Relaxed surfaces of W2TiAu (P4/nmm)

Miller indices refer to the conventional cell with roughly a = 3.2 Å, c = 12.8 Å. A slab's termination, or an adsorbate's site, needn't be the most stable one. Unless it was free, the lattice is the bulk crystal's, which may come from another functional.

A (001) slab with O added as an adsorbate (Au8OTi8W16), relaxed in r2SCAN with the first 20 atoms held:
33
Lattice="6.4134 0 0 0 6.4134 0 0 0 25.515" pbc="T T F"
Au 2.405 2.405 6.037
Au 5.612 2.405 6.037
Au 2.405 5.612 6.037
Au 5.612 5.612 6.037
Ti 0.802 0.802 7.599
Ti 4.008 0.802 7.599
Ti 0.802 4.008 7.599
Ti 4.008 4.008 7.599
W 2.405 2.405 9.183
W 5.612 2.405 9.183
W 2.405 5.612 9.183
W 5.612 5.612 9.183
W 0.802 0.802 10.696
W 4.008 0.802 10.696
W 0.802 4.008 10.696
W 4.008 4.008 10.696
W 2.405 2.405 12.319
W 5.612 2.405 12.319
W 2.405 5.612 12.319
W 5.612 5.612 12.319
W 0.811 0.811 13.832
W 3.999 0.811 13.832
W 0.811 3.999 13.832
W 3.999 3.999 13.832
Ti 5.612 2.405 15.358
Ti 2.405 5.612 15.358
Ti 5.612 5.612 15.374
Ti 2.405 2.405 15.631
Au 0.687 0.687 16.93
Au 4.123 0.687 16.93
Au 0.687 4.123 16.93
Au 4.123 4.123 16.93
O 2.405 2.405 17.44

A (001) slab with O added as an adsorbate (Au8OTi8W16), relaxed in r2SCAN with the first 20 atoms held:
33
Lattice="6.4134 0 0 0 6.4134 0 0 0 25.515" pbc="T T F"
Au 2.405 2.405 6.037
Au 5.612 2.405 6.037
Au 2.405 5.612 6.037
Au 5.612 5.612 6.037
Ti 0.802 0.802 7.599
Ti 4.008 0.802 7.599
Ti 0.802 4.008 7.599
Ti 4.008 4.008 7.599
W 2.405 2.405 9.183
W 5.612 2.405 9.183
W 2.405 5.612 9.183
W 5.612 5.612 9.183
W 0.802 0.802 10.696
W 4.008 0.802 10.696
W 0.802 4.008 10.696
W 4.008 4.008 10.696
W 2.405 2.405 12.319
W 5.612 2.405 12.319
W 2.405 5.612 12.319
W 5.612 5.612 12.319
W 0.802 0.802 13.805
W 4.008 0.802 13.805
W 0.808 4.008 13.843
W 4.002 4.008 13.843
Ti 5.612 2.349 15.392
Ti 5.612 5.668 15.392
Ti 2.405 2.241 15.519
Ti 2.405 5.776 15.519
O 2.405 0.802 16.841
Au 0.776 4.008 16.903
Au 4.034 4.008 16.903
Au 0.423 0.802 17.422
Au 4.387 0.802 17.422

A (001) slab with OH added as an adsorbate (Au8HOTi8W16), relaxed in r2SCAN with the first 20 atoms held:
34
Lattice="6.4134 0 0 0 6.4134 0 0 0 25.515" pbc="T T F"
Au 2.405 2.405 6.037
Au 5.612 2.405 6.037
Au 2.405 5.612 6.037
Au 5.612 5.612 6.037
Ti 0.802 0.802 7.599
Ti 4.008 0.802 7.599
Ti 0.802 4.008 7.599
Ti 4.008 4.008 7.599
W 2.405 2.405 9.183
W 5.612 2.405 9.183
W 2.405 5.612 9.183
W 5.612 5.612 9.183
W 0.802 0.802 10.696
W 4.008 0.802 10.696
W 0.802 4.008 10.696
W 4.008 4.008 10.696
W 2.405 2.405 12.319
W 5.612 2.405 12.319
W 2.405 5.612 12.319
W 5.612 5.612 12.319
W 0.815 0.815 13.832
W 3.996 0.815 13.832
W 0.814 3.996 13.837
W 3.995 3.996 13.837
Ti 5.612 2.399 15.359
Ti 2.405 5.618 15.362
Ti 5.61 5.614 15.355
Ti 2.404 2.386 15.602
Au 0.671 0.662 16.929
Au 4.138 0.665 16.93
Au 0.661 4.134 16.911
Au 4.151 4.134 16.913
O 2.407 2.588 17.654
H 2.391 2.149 18.513

A (001) slab with OH added as an adsorbate (Au8HOTi8W16), relaxed in r2SCAN with the first 20 atoms held:
34
Lattice="6.4134 0 0 0 6.4134 0 0 0 25.515" pbc="T T F"
Au 2.405 2.405 6.037
Au 5.612 2.405 6.037
Au 2.405 5.612 6.037
Au 5.612 5.612 6.037
Ti 0.802 0.802 7.599
Ti 4.008 0.802 7.599
Ti 0.802 4.008 7.599
Ti 4.008 4.008 7.599
W 2.405 2.405 9.183
W 5.612 2.405 9.183
W 2.405 5.612 9.183
W 5.612 5.612 9.183
W 0.802 0.802 10.696
W 4.008 0.802 10.696
W 0.802 4.008 10.696
W 4.008 4.008 10.696
W 2.405 2.405 12.319
W 5.612 2.405 12.319
W 2.405 5.612 12.319
W 5.612 5.612 12.319
W 0.802 0.8 13.849
W 4.008 0.797 13.818
W 0.802 4.01 13.849
W 4.008 4.013 13.818
Ti 2.48 2.405 15.384
Ti 5.539 2.405 15.387
Ti 2.404 5.612 15.421
Ti 5.609 5.612 15.419
Au 0.795 0.825 16.922
Au 0.795 3.985 16.922
Au 4.015 0.772 17.001
Au 4.015 4.038 17.001
O 0.852 2.405 18.506
H 0.012 2.405 18.981
